Relaxed surfaces of Pr2Ni2Cd (Cmmm)

Miller indices refer to the conventional cell with roughly a = 4.0 Å, b = 14.7 Å, c = 3.8 Å. A slab's termination, or an adsorbate's site, needn't be the most stable one. Unless it was free, the lattice is the bulk crystal's, which may come from another functional.

A (010) slab (2 Cd, 4 Ni and 4 Pr atoms), relaxed in r2SCAN with the first 5 atoms held:
10
Lattice="3.8718 0 0 0 3.9592 0 0 0 28.1798" pbc="T T F"
Pr 0 0 6.572
Ni 1.936 1.98 7.523
Ni 1.936 0 8.827
Pr 0 1.98 9.862
Cd 1.936 0 11.846
Pr 0 1.98 13.812
Ni 1.936 0 14.814
Ni 1.936 1.98 16.159
Pr 0 0 17.125
Cd 1.936 1.98 19.006

A (010) slab with F added as an adsorbate (8 Cd, 1 F, 16 Ni and 16 Pr atoms), relaxed in r2SCAN with the first 20 atoms held:
41
Lattice="0 7.9185 0 -7.7435 -3.9592 0 0 0 28.1798" pbc="T T F"
Cd -5.808 -1.98 6.664
Cd -5.808 1.98 6.664
Cd -1.936 1.98 6.664
Cd -1.936 5.939 6.664
Pr -3.872 0 8.544
Pr 0 0 8.544
Pr -3.872 3.959 8.544
Pr 0 3.959 8.544
Ni -5.808 -1.98 9.51
Ni -5.808 1.98 9.51
Ni -1.936 1.98 9.51
Ni -1.936 5.939 9.51
Ni -5.808 0 10.859
Ni -1.936 0 10.859
Ni -5.808 3.959 10.859
Ni -1.936 3.959 10.859
Pr -3.872 -1.98 11.846
Pr -3.872 1.98 11.846
Pr 0 1.98 11.846
Pr 0 5.939 11.846
Cd -5.83 0.016 13.822
Cd -1.922 -0.016 13.824
Cd -5.83 3.944 13.822
Cd -1.922 3.975 13.824
Pr -3.872 -1.98 15.794
Pr -3.892 1.98 15.795
Pr -0.007 1.98 15.816
Pr -0.007 5.939 15.872
Ni -5.811 0.045 16.855
Ni -1.949 -0.044 16.857
Ni -5.811 3.914 16.855
Ni -1.949 4.003 16.857
Ni -5.74 -1.98 18.014
Ni -2.023 1.98 18.011
Ni -5.815 1.98 18.226
Ni -1.951 5.939 18.213
Pr -3.886 0.002 19.079
Pr -3.886 3.957 19.079
Pr -0.007 0.139 19.237
Pr -0.007 3.821 19.237
F -0.008 1.98 20.739

A (010) slab with F added as an adsorbate (8 Cd, 1 F, 16 Ni and 16 Pr atoms), relaxed in r2SCAN with the first 20 atoms held:
41
Lattice="0 7.9185 0 -7.7435 -3.9592 0 0 0 28.1798" pbc="T T F"
Cd -5.808 -1.98 6.664
Cd -5.808 1.98 6.664
Cd -1.936 1.98 6.664
Cd -1.936 5.939 6.664
Pr -3.872 0 8.544
Pr 0 0 8.544
Pr -3.872 3.959 8.544
Pr 0 3.959 8.544
Ni -5.808 -1.98 9.51
Ni -5.808 1.98 9.51
Ni -1.936 1.98 9.51
Ni -1.936 5.939 9.51
Ni -5.808 0 10.859
Ni -1.936 0 10.859
Ni -5.808 3.959 10.859
Ni -1.936 3.959 10.859
Pr -3.872 -1.98 11.846
Pr -3.872 1.98 11.846
Pr 0 1.98 11.846
Pr 0 5.939 11.846
Cd -5.824 0 13.82
Cd -1.924 0 13.813
Cd -5.82 3.959 13.813
Cd -1.919 3.959 13.82
Pr -3.872 -1.98 15.796
Pr -3.872 1.98 15.796
Pr 0 1.973 15.828
Pr 0 5.946 15.828
Ni -5.806 0 16.817
Ni -1.938 3.959 16.817
Ni -1.977 0 16.862
Ni -5.767 3.959 16.862
Ni -5.786 -1.962 18.12
Ni -5.786 1.962 18.12
Ni -1.957 1.997 18.12
Ni -1.957 5.921 18.12
Pr -3.868 0 19.102
Pr -3.875 3.959 19.102
Pr 0 3.959 19.121
Pr 0 0 19.292
F 0 0 21.453
